Relaxed crystal structures

Ge (Pm-3n), relaxed in r2SCAN:
{"group": "Pm-3n", "cell": {"a": 10.586}, "sites": [["Ge", "6c", 0.25, 0, 0.5], ["Ge", "16i", 0.1837, 0.1837, 0.1837], ["Ge", "24k", 0, 0.3078, 0.1172]]}

Hg4Ge23 (Pm-3n), relaxed in r2SCAN:
{"group": "Pm-3n", "cell": {"a": 10.67}, "sites": [["Ge", "6c", 0.25, 0, 0.5], ["Ge", "16i", 0.184, 0.184, 0.184], ["Ge", "24k", 0, 0.3074, 0.1177], ["Hg", "2a", 0, 0, 0], ["Hg", "6d", 0.25, 0.5, 0]]}

GeAs (C2/m), relaxed in r2SCAN:
{"group": "C2/m", "cell": {"a": 21.99, "b": 3.766, "c": 8.242, "beta": 107.17}, "sites": [["Ge", "4i", 0.0581, 0, 0.0387], ["Ge", "4i", 0.1998, 0.5, 0.1686], ["Ge", "4i", 0.3374, 0, 0.1428], ["As", "4i", 0.0984, 0.5, 0.2332], ["As", "4i", 0.2641, 0, 0.3158], ["As", "4i", 0.4117, 0.5, 0.2286]]}

GeAs (C2/m), relaxed in r2SCAN:
{"group": "C2/m", "cell": {"a": 37.666, "b": 3.768, "c": 8.072, "beta": 108.26}, "sites": [["Ge", "4i", 0.0688, 0.5, 0.9544], ["Ge", "4i", 0.9872, 0, 0.8427], ["Ge", "4i", 0.1371, 0.5, 0.0281], ["Ge", "4i", 0.2203, 0, 0.1676], ["Ge", "4i", 0.3017, 0.5, 0.1516], ["As", "4i", 0.0433, 0, 0.7542], ["As", "4i", 0.0564, 0.5, 0.2423], ["As", "4i", 0.1608, 0, 0.2291], ["As", "4i", 0.258, 0.5, 0.3208], ["As", "4i", 0.3454, 0, 0.2437]]}

GeAs (C2/m), relaxed in r2SCAN:
{"group": "C2/m", "cell": {"a": 22.025, "b": 3.779, "c": 7.508, "beta": 95.45}, "sites": [["Ge", "4i", 0.9477, 0, 0.0418], ["Ge", "4i", 0.8251, 0.5, 0.1749], ["Ge", "4i", 0.683, 0, 0.1531], ["As", "4i", 0.9355, 0.5, 0.2464], ["As", "4i", 0.7824, 0, 0.3296], ["As", "4i", 0.6209, 0.5, 0.2411]]}

GeAs (C2/c), relaxed in r2SCAN:
{"group": "C2/c", "cell": {"a": 17.199, "b": 14.477, "c": 16.063, "beta": 105.08}, "sites": [["Ge", "8f", 0.0499, 0.9375, 0.0192], ["Ge", "8f", 0.2164, 0.1041, 0.0189], ["Ge", "8f", 0.3834, 0.2711, 0.0189], ["Ge", "8f", 0.2551, 0.8716, 0.0852], ["Ge", "8f", 0.4216, 0.0388, 0.0848], ["Ge", "8f", 0.5887, 0.2057, 0.0849], ["Ge", "8f", 0.2853, 0.6249, 0.0733], ["Ge", "8f", 0.4519, 0.791, 0.0731], ["Ge", "8f", 0.6188, 0.9577, 0.0733], ["As", "8f", 0.1736, 0.9981, 0.1179], ["As", "8f", 0.34, 0.1651, 0.1175], ["As", "8f", 0.5069, 0.3315, 0.1181], ["As", "8f", 0.2299, 0.7326, 0.1611], ["As", "8f", 0.3966, 0.8994, 0.1602], ["As", "8f", 0.5629, 0.0663, 0.1597], ["As", "8f", 0.4329, 0.6319, 0.1165], ["As", "8f", 0.5995, 0.7985, 0.1166], ["As", "8f", 0.7664, 0.9656, 0.1166]]}

GeAs (C2/m), relaxed in r2SCAN:
{"group": "C2/m", "cell": {"a": 23.72, "b": 3.768, "c": 12.235, "beta": 102.61}, "sites": [["Ge", "4i", 0.0613, 0.5, 0.8352], ["Ge", "4i", 0.9572, 0, 0.9255], ["Ge", "4i", 0.1445, 0.5, 0.7469], ["Ge", "4i", 0.2539, 0, 0.666], ["Ge", "4i", 0.3307, 0.5, 0.4906], ["As", "4i", 0.9973, 0, 0.7585], ["As", "4i", 0.1031, 0.5, 0.0419], ["As", "4i", 0.2075, 0, 0.8252], ["As", "4i", 0.3214, 0.5, 0.6859], ["As", "4i", 0.3917, 0, 0.4593]]}

GeAs (C2/m), relaxed in r2SCAN:
{"group": "C2/m", "cell": {"a": 31.144, "b": 3.761, "c": 21.227, "beta": 128.61}, "sites": [["Ge", "4i", 0.9945, 0, 0.0525], ["Ge", "4i", 0.9908, 0.5, 0.1911], ["Ge", "4i", 0.934, 0, 0.2721], ["Ge", "4i", 0.8336, 0.5, 0.271], ["Ge", "4i", 0.8434, 0, 0.1396], ["Ge", "4i", 0.8987, 0.5, 0.0596], ["Ge", "4i", 0.7944, 0.5, 0.3428], ["Ge", "4i", 0.7189, 0, 0.3853], ["Ge", "4i", 0.8157, 0, 0.5063], ["As", "4i", 0.0466, 0.5, 0.1458], ["As", "4i", 1.0179, 0, 0.2838], ["As", "4i", 0.9351, 0.5, 0.3481], ["As", "4i", 0.7841, 0, 0.1768], ["As", "4i", 0.8158, 0.5, 0.0481], ["As", "4i", 0.8944, 0, 0.9816], ["As", "4i", 0.7287, 0, 0.2805], ["As", "4i", 0.6593, 0.5, 0.3592], ["As", "4i", 0.8602, 0.5, 0.4924]]}

GeAs (C2/m), relaxed in r2SCAN:
{"group": "C2/m", "cell": {"a": 15.728, "b": 3.771, "c": 12.008, "beta": 116.89}, "sites": [["Ge", "4i", 0.9287, 0, 0.8992], ["Ge", "4i", 0.7464, 0.5, 0.6656], ["Ge", "4i", 0.6163, 0, 0.3799], ["As", "4i", 0.8259, 0.5, 0.8934], ["As", "4i", 0.6349, 0, 0.5935], ["As", "4i", 0.5151, 0.5, 0.2632]]}

GeAs (C2/m), relaxed in r2SCAN:
{"group": "C2/m", "cell": {"a": 16.291, "b": 3.779, "c": 10.731, "beta": 110.18}, "sites": [["Ge", "4i", 0.0396, 0, 0.1197], ["Ge", "4i", 0.1185, 0.5, 0.4146], ["Ge", "4i", 0.2689, 0, 0.6895], ["As", "4i", 0.9862, 0.5, 0.2179], ["As", "4i", 0.1126, 0, 0.5571], ["As", "4i", 0.3016, 0.5, 0.8456]]}

GeAs (Cmc21), relaxed in r2SCAN:
{"group": "Cmc2_1", "cell": {"a": 3.772, "b": 21.985, "c": 15.196}, "sites": [["Ge", "4a", 0, 0.1101, 0.0201], ["Ge", "4a", 0, 0.0027, 0.9787], ["Ge", "4a", 0, 0.7374, 0.0872], ["Ge", "4a", 0, 0.3757, 0.9122], ["Ge", "4a", 0, 0.3783, 0.0736], ["Ge", "4a", 0, 0.7348, 0.9257], ["As", "4a", 0, 0.6287, 0.1208], ["As", "4a", 0, 0.4841, 0.8779], ["As", "4a", 0, 0.2856, 0.163], ["As", "4a", 0, 0.8275, 0.8363], ["As", "4a", 0, 0.9432, 0.1174], ["As", "4a", 0, 0.1698, 0.8817]]}

GeAs (Cmc21), relaxed in r2SCAN:
{"group": "Cmc2_1", "cell": {"a": 3.77, "b": 22.005, "c": 15.421}, "sites": [["Ge", "4a", 0, 0.8404, 0.0199], ["Ge", "4a", 0, 0.7328, 0.9802], ["Ge", "4a", 0, 0.4677, 0.0858], ["Ge", "4a", 0, 0.1059, 0.9148], ["Ge", "4a", 0, 0.1086, 0.0737], ["Ge", "4a", 0, 0.4651, 0.9266], ["As", "4a", 0, 0.3593, 0.1191], ["As", "4a", 0, 0.2141, 0.8809], ["As", "4a", 0, 0.0157, 0.1611], ["As", "4a", 0, 0.5581, 0.8397], ["As", "4a", 0, 0.6734, 0.1171], ["As", "4a", 0, 0.9002, 0.8833]]}

GeAs (C2/m), relaxed in r2SCANh:
{"group": "C2/m", "cell": {"a": 19.315, "b": 3.767, "c": 14.262, "beta": 126.68}, "sites": [["Ge", "4i", 0.0187, 0, 0.0982], ["Ge", "4i", 0.0839, 0.5, 0.3454], ["Ge", "4i", 0.9271, 0.5, 0.2153], ["Ge", "4i", 0.0795, 0, 0.5663], ["As", "4i", 0.117, 0.5, 0.2058], ["As", "4i", 0.1565, 0, 0.4785], ["As", "4i", 0.8828, 0, 0.0806], ["As", "4i", 0.8478, 0.5, 0.2984]]}

GeAs (C2/m), relaxed in r2SCANh:
{"group": "C2/m", "cell": {"a": 14.737, "b": 3.758, "c": 7.803, "beta": 104.84}, "sites": [["Ge", "4i", 0.9803, 0.5, 0.643], ["Ge", "4i", 0.9154, 0, 0.9654], ["As", "4i", 0.8721, 0, 0.6439], ["As", "4i", 0.132, 0.5, 0.8772]]}

GeAs (C2/c), relaxed in r2SCANh:
{"group": "C2/c", "cell": {"a": 10.812, "b": 10.819, "c": 14.507, "beta": 94.44}, "sites": [["Ge", "8f", 0.046, 0.2984, 0.9772], ["Ge", "8f", 0.7967, 0.5483, 0.9791], ["Ge", "8f", 0.988, 0.9965, 0.9167], ["Ge", "8f", 0.738, 0.2469, 0.9165], ["As", "8f", 0.1365, 0.1483, 0.8725], ["As", "8f", 0.8855, 0.3996, 0.8722], ["As", "8f", -0.0169, 0.2196, 0.1273], ["As", "8f", 0.7319, 0.4684, 0.129]]}

GeAs (C2/m), relaxed in r2SCANh:
{"group": "C2/m", "cell": {"a": 15.11, "b": 3.774, "c": 7.802, "beta": 114.51}, "sites": [["Ge", "4i", 0.9798, 0.5, 0.3309], ["Ge", "4i", 0.9125, 0, 0.9227], ["As", "4i", 0.8681, 0, 0.1878], ["As", "4i", 0.1369, 0.5, 0.296]]}

GeAs (C2/c), relaxed in r2SCANh:
{"group": "C2/c", "cell": {"a": 20.513, "b": 8.612, "c": 14.209, "beta": 91.96}, "sites": [["Ge", "8f", 0.1391, 0.7915, 0.9835], ["Ge", "8f", 0.3061, 0.959, 0.9808], ["Ge", "8f", 0.4723, 0.1248, 0.9809], ["Ge", "8f", 0.9979, 0.0066, 0.9152], ["Ge", "8f", 0.1641, 0.1732, 0.916], ["Ge", "8f", 0.3307, 0.3389, 0.9145], ["As", "8f", 0.0448, 0.757, 0.8731], ["As", "8f", 0.2102, 0.9229, 0.8739], ["As", "8f", 0.3775, 0.0896, 0.8711], ["As", "8f", 0.114, 0.9268, 0.1346], ["As", "8f", 0.2813, 0.0914, 0.1331], ["As", "8f", 0.4474, 0.2574, 0.1329]]}

GeAs (C2/c), relaxed in r2SCAN:
{"group": "C2/c", "cell": {"a": 20.58, "b": 8.633, "c": 14.165, "beta": 91.93}, "sites": [["Ge", "8f", 0.1391, 0.7914, 0.9834], ["Ge", "8f", 0.3062, 0.959, 0.9806], ["Ge", "8f", 0.4723, 0.1248, 0.9806], ["Ge", "8f", 0.998, 0.0066, 0.9147], ["Ge", "8f", 0.1642, 0.1731, 0.9155], ["Ge", "8f", 0.3308, 0.3389, 0.9139], ["As", "8f", 0.0449, 0.7569, 0.8721], ["As", "8f", 0.2103, 0.9226, 0.8731], ["As", "8f", 0.3775, 0.0895, 0.8701], ["As", "8f", 0.1139, 0.9266, 0.1356], ["As", "8f", 0.2812, 0.0913, 0.134], ["As", "8f", 0.4473, 0.2573, 0.1337]]}
